Relaxed point defects in Hg9Cd9Zn2Te4S16 (P-4)

Each is one defect in a periodic cell, named by the atoms that it adds and removes. Nearby atoms may have rearranged, and its site needn't be the most stable one. Unless it was free, the lattice is the bulk crystal's, which may come from another functional.

One Hg vacancy (Cd18Hg17S32Te8Zn4), relaxed in r2SCAN+rVV10:
79
Lattice="0 0 11.909 13.2577 0 0 13.2577 13.2577 11.909" pbc="T T T"
Te 1.785 0.183 2.042
Cd 7.847 2.661 3.021
Hg 4.132 1.227 3.168
Te 12.618 1.874 4.157
S 3.478 3.42 4.4
S 7.322 4.68 4.487
S 8.357 0.735 4.631
Hg 14.511 3.046 5.738
Hg 10.446 1.737 5.799
Cd 9.289 5.447 5.912
Cd 5.404 3.896 5.998
Zn 6.683 0.015 6.109
Te 2.242 0.784 7.244
S 13.952 4.976 7.303
S 6.121 1.889 7.412
S 17.941 5.894 7.432
S 9.865 3.531 7.502
S 8.611 7.359 7.459
Hg 12.032 4.154 8.771
Hg 14.566 9.055 8.763
Cd 15.967 5.268 8.892
Cd 6.645 6.618 8.903
Cd 10.671 7.901 8.884
Cd 7.971 2.659 8.977
Hg 4.202 1.217 9.102
S 22.994 9.806 10.331
S 3.487 3.354 10.444
S 7.319 4.671 10.408
S 19.162 8.565 10.372
Te 12.495 2.003 10.46
S 11.407 6.084 10.489
S 15.133 7.104 10.464
S 8.343 0.684 10.581
Te 13.986 10.993 10.611
Hg 14.561 3.304 11.663
Cd 9.305 5.454 11.804
Zn 13.245 6.701 11.844
Cd 17.21 7.745 11.788
Cd 21.06 9.29 11.927
Cd 5.454 3.92 11.99
Hg 11.485 10.52 11.987
Zn 19.88 13.239 12.022
Hg 16.292 11.71 12.131
Hg 10.249 1.352 12.184
S 12.564 8.425 13.263
S 20.456 11.356 13.304
S 5.998 1.829 13.352
S 9.732 3.532 13.421
S 13.906 4.998 13.361
S 17.966 5.897 13.39
S 8.58 7.343 13.375
S 16.807 9.601 13.472
Te 24.646 12.635 13.694
Hg 14.572 9.142 14.687
Hg 11.842 4.159 14.78
Cd 10.617 7.905 14.818
Cd 15.961 5.375 14.869
Cd 6.653 6.616 14.878
Cd 18.673 10.549 14.941
Hg 22.301 12.082 14.993
Te 14.123 11.646 15.896
S 22.951 9.822 16.258
S 15.118 7.249 16.417
S 19.193 8.53 16.405
S 11.352 6.093 16.451
S 18.308 12.544 16.5
Zn 13.243 6.665 17.714
Hg 16.229 11.659 17.728
Cd 17.194 7.799 17.806
Cd 21.067 9.314 17.933
Hg 11.341 10.351 18.033
S 12.593 8.433 19.134
S 16.666 9.773 19.345
S 20.453 11.377 19.317
Te 24.468 12.712 19.353
Cd 18.576 10.598 20.854
Hg 13.597 13.11 20.859
Hg 22.369 11.992 21.023
S 18.137 12.536 22.509
